Relaxed surfaces of Mo4N3 (Imm2)

Miller indices refer to the conventional cell with roughly a = 2.9 Å, b = 7.1 Å, c = 7.5 Å. A slab's termination, or an adsorbate's site, needn't be the most stable one. Unless it was free, the lattice is the bulk crystal's, which may come from another functional.

A (110) slab (32 Mo and 24 N atoms), relaxed in r2SCAN:
56
Lattice="7.4926 0 0 0 7.6509 0 0 0 25.175" pbc="T T F"
N 0.53 3.44 7.482
N 3.064 1.985 7.944
N 6.699 5.87 7.993
Mo 4.95 1.396 8.243
Mo 1.233 5.175 8.19
Mo 2.64 0.068 8.619
Mo 6.404 3.871 8.585
Mo 3.697 3.818 8.753
Mo 7.424 7.584 8.758
Mo 1.306 2.448 9.014
Mo 5.036 6.259 9.134
N 2.901 5.714 9.344
N 6.673 1.842 9.379
N 4.232 0.476 9.906
N 0.484 4.351 9.927
N 2.873 3.016 10.471
N 6.614 6.851 10.496
Mo 5.054 2.417 10.71
Mo 1.304 6.221 10.746
Mo 2.603 1.045 11.252
Mo 7.466 1.084 11.252
Mo 3.737 4.867 11.262
Mo 6.345 4.88 11.261
Mo 1.278 3.534 11.785
Mo 5.033 7.366 11.806
N 6.643 2.927 12.058
N 2.895 6.738 12.059
N 4.198 1.591 12.573
N 0.451 5.431 12.601
N 6.641 0.283 13.116
N 2.897 4.094 13.117
Mo 5.024 3.488 13.39
Mo 1.286 7.307 13.369
Mo 2.598 2.142 13.913
Mo 7.484 2.155 13.913
Mo 3.72 5.937 13.923
Mo 6.349 5.977 13.923
Mo 5.051 0.801 14.429
Mo 1.307 4.604 14.465
N 2.867 0.171 14.679
N 6.619 4.006 14.704
N 4.231 2.67 15.248
N 0.486 6.546 15.269
N 6.647 1.307 15.831
N 2.927 5.179 15.796
Mo 1.29 0.763 16.041
Mo 5.052 4.574 16.161
Mo 7.443 3.204 16.422
Mo 3.678 7.088 16.417
Mo 2.658 3.15 16.59
Mo 6.386 6.954 16.556
Mo 1.204 5.625 16.932
Mo 4.979 1.846 16.985
N 2.952 1.152 17.182
N 6.81 5.036 17.231
N 4.276 3.582 17.693
